Relaxed surfaces of PbSbO2Cl (I4mm)

Miller indices refer to the conventional cell with roughly a = 3.9 Å, c = 12.4 Å. A slab's termination, or an adsorbate's site, needn't be the most stable one. Unless it was free, the lattice is the bulk crystal's, which may come from another functional.

A (110) slab (6 Cl, 12 O, 6 Pb and 6 Sb atoms), relaxed in r2SCAN+rVV10:
30
Lattice="5.473 0 0 -2.7365 6.2467 0 0 0 30.8389" pbc="T T F"
O 0.472 5.003 7.626
Pb 2.232 6.161 8.238
Cl 2.986 1.82 8.573
Sb 0.161 3.658 8.944
O -1.234 4.64 10.028
O 1.573 4.734 10.052
Pb 2.767 0.069 11.322
Cl 0.067 1.4 11.267
Sb 2.878 3.81 11.395
O -1.307 4.8 12.711
O 1.406 4.781 12.731
Cl 2.791 1.557 14.037
Pb 0.045 0.065 14.057
Sb 0.097 3.845 14.069
O -1.293 4.762 15.406
O 1.443 4.762 15.433
Pb 2.781 0.065 16.782
Cl 0.054 1.557 16.802
Sb 2.834 3.845 16.77
O -1.33 4.781 18.108
O 1.43 4.8 18.128
Sb 0.142 3.81 19.444
Pb 0.031 0.069 19.517
Cl 2.803 1.4 19.572
O 1.503 4.64 20.811
O -1.164 4.734 20.787
Sb 2.897 3.658 21.895
Cl 0.249 1.82 22.266
Pb -0.505 6.161 22.601
O 3.209 5.003 23.213

A (110) slab (8 Cl, 16 O, 8 Pb and 8 Sb atoms), relaxed in r2SCAN+rVV10 with the first 12 atoms held:
40
Lattice="5.473 0 0 -2.7365 6.2467 0 0 0 36.3119" pbc="T T F"
O -1.368 4.752 15.419
O 1.368 4.752 15.419
Pb 2.736 0.027 16.788
Cl 0 1.636 16.788
Sb 2.736 3.783 16.788
O -1.368 4.752 18.156
O 1.368 4.752 18.156
Pb 0 0.027 19.524
Cl 2.736 1.636 19.524
Sb 0 3.783 19.524
O -1.368 4.752 20.892
O 1.368 4.752 20.892
O 0.397 5.003 7.631
Pb 2.154 6.164 8.247
Cl 2.904 1.818 8.584
Sb 0.082 3.658 8.948
O -1.308 4.643 10.039
O 1.497 4.732 10.055
Pb 2.691 0.067 11.33
Cl -0.008 1.393 11.273
Sb 2.796 3.807 11.401
O -1.385 4.798 12.72
O 1.33 4.773 12.729
Pb 5.45 0.049 14.071
Cl 2.718 1.557 14.06
Sb 0.013 3.833 14.068
Pb 2.713 0.049 22.241
Sb 2.75 3.833 22.244
Cl -0.018 1.557 22.252
O -1.406 4.773 23.583
O 1.352 4.798 23.592
Sb 0.06 3.807 24.911
Pb 5.427 0.067 24.982
Cl 2.729 1.393 25.039
O 1.428 4.643 26.273
O -1.24 4.732 26.257
Sb 2.818 3.658 27.364
Cl 0.167 1.818 27.728
Pb -0.582 6.164 28.065
O 3.133 5.003 28.68
